Relaxed structures: K(110) on Ta2C(01−11) (anti-CdI2 structure)

The metal film is strained to fit the substrate, and the learned potential PET-MAD placed it. DFT then relaxed the substrate's upper half and the film's two nearest planes, with the rest of the film rigid.

The strained film alone (24 K atoms), relaxed in r2SCAN+rVV10:
24
Lattice="-4.6542 -5.6171 0 12.4113 -11.2343 0 0 0 32.5809" pbc="T T F"
K 5.727 -10.423 15.876
K 10.08 -9.435 15.937
K 1.544 -6.443 15.889
K 5.972 -5.64 15.865
K 9.813 -13.935 16.017
K 1.809 -1.709 15.964
K 3.675 -8.363 19.535
K 8.059 -7.418 19.604
K -0.456 -4.581 19.634
K 3.943 -3.665 19.568
K 7.788 -12.067 19.672
K 12.193 -11.124 19.665
K 5.523 -14.827 23.366
K 9.919 -13.891 23.366
K 1.386 -11.083 23.366
K 5.782 -10.147 23.366
K -2.751 -7.338 23.366
K 1.644 -6.402 23.366
K 7.591 -16.7 27.115
K 3.454 -12.955 27.115
K 7.85 -12.019 27.115
K -0.683 -9.21 27.115
K 3.713 -8.274 27.115
K -0.424 -4.529 27.115

The substrate's slab alone (28 C and 56 Ta atoms), relaxed in r2SCAN+rVV10:
84
Lattice="-4.6542 -5.6171 0 12.4113 -11.2343 0 0 0 32.5809" pbc="T T F"
C 7.757 -14.306 5.5
C 0 -8.689 5.5
C 3.103 -8.689 5.5
C 6.206 -8.689 5.5
C 9.309 -8.689 5.5
C -1.551 -3.072 5.5
C 1.552 -3.072 5.5
Ta 1.552 -10.181 5.564
Ta 4.655 -10.181 5.564
Ta 7.757 -10.181 5.564
Ta 10.86 -10.181 5.564
Ta -3.102 -4.563 5.564
Ta 0 -4.563 5.564
Ta 3.103 -4.563 5.564
Ta 6.206 -12.827 5.847
Ta 9.309 -12.827 5.847
Ta -1.551 -7.21 5.847
Ta 1.551 -7.21 5.847
Ta 4.654 -7.21 5.847
Ta 7.757 -7.21 5.847
Ta 0 -1.592 5.847
Ta 7.757 -14.527 7.819
Ta 0 -8.91 7.819
Ta 3.102 -8.91 7.819
Ta 6.205 -8.91 7.819
Ta 9.308 -8.91 7.819
Ta -1.552 -3.292 7.819
Ta 1.551 -3.292 7.819
C 6.206 -12.995 7.987
C 9.308 -12.995 7.987
C -1.551 -7.378 7.987
C 1.551 -7.378 7.987
C 4.654 -7.378 7.987
C 7.757 -7.378 7.987
C 0 -1.761 7.987
Ta 4.654 -11.466 8.175
Ta 7.757 -11.466 8.175
Ta 10.86 -11.466 8.175
Ta -3.103 -5.849 8.175
Ta 0 -5.849 8.175
Ta 3.103 -5.849 8.175
Ta 6.206 -5.849 8.175
Ta 6.206 -13.239 10.16
Ta 9.308 -13.239 10.16
Ta -1.551 -7.621 10.16
Ta 1.551 -7.621 10.16
Ta 4.654 -7.621 10.16
Ta 7.757 -7.621 10.16
Ta 0 -2.004 10.16
C 4.654 -11.709 10.347
C 7.757 -11.709 10.347
C 10.86 -11.709 10.347
C -3.103 -6.092 10.347
C 0 -6.092 10.347
C 3.103 -6.092 10.347
C 6.206 -6.092 10.347
Ta 7.757 -15.795 10.515
Ta 3.103 -10.178 10.515
Ta 6.206 -10.178 10.515
Ta 9.309 -10.178 10.515
Ta -1.551 -4.561 10.515
Ta 1.552 -4.561 10.515
Ta 4.654 -4.561 10.515
Ta 4.654 -11.878 12.488
Ta 7.757 -11.878 12.488
Ta 10.86 -11.878 12.488
Ta -3.103 -6.261 12.488
Ta 0 -6.261 12.488
Ta 3.103 -6.261 12.488
Ta 6.206 -6.261 12.488
C 7.757 -16.016 12.835
Ta 6.205 -14.524 12.77
Ta 9.308 -14.524 12.77
C 3.103 -10.399 12.835
C 6.206 -10.399 12.835
C 9.308 -10.399 12.835
Ta 1.551 -8.907 12.77
Ta 4.654 -8.907 12.77
Ta 7.757 -8.907 12.77
C -1.551 -4.781 12.835
C 1.551 -4.781 12.835
C 4.654 -4.781 12.835
Ta 0 -3.29 12.77
Ta 3.103 -3.29 12.77

The strained film alone (24 K atoms), relaxed in r2SCAN+rVV10:
24
Lattice="-4.6542 -5.6171 0 12.4113 -11.2343 0 0 0 32.5809" pbc="T T F"
K 5.464 -14.748 15.059
K 9.859 -13.812 15.059
K 1.327 -11.003 15.059
K 5.722 -10.067 15.059
K -2.81 -7.259 15.059
K 1.585 -6.322 15.059
K 7.532 -16.62 18.807
K 3.395 -12.876 18.807
K 7.791 -11.94 18.807
K -0.742 -9.131 18.807
K 3.654 -8.195 18.807
K -0.483 -4.45 18.807
K 5.464 -14.748 22.556
K 9.859 -13.812 22.556
K 1.327 -11.003 22.556
K 5.722 -10.067 22.556
K -2.81 -7.259 22.556
K 1.585 -6.322 22.556
K 7.532 -16.62 26.305
K 3.395 -12.876 26.305
K 7.791 -11.94 26.305
K -0.742 -9.131 26.305
K 3.654 -8.195 26.305
K -0.483 -4.45 26.305
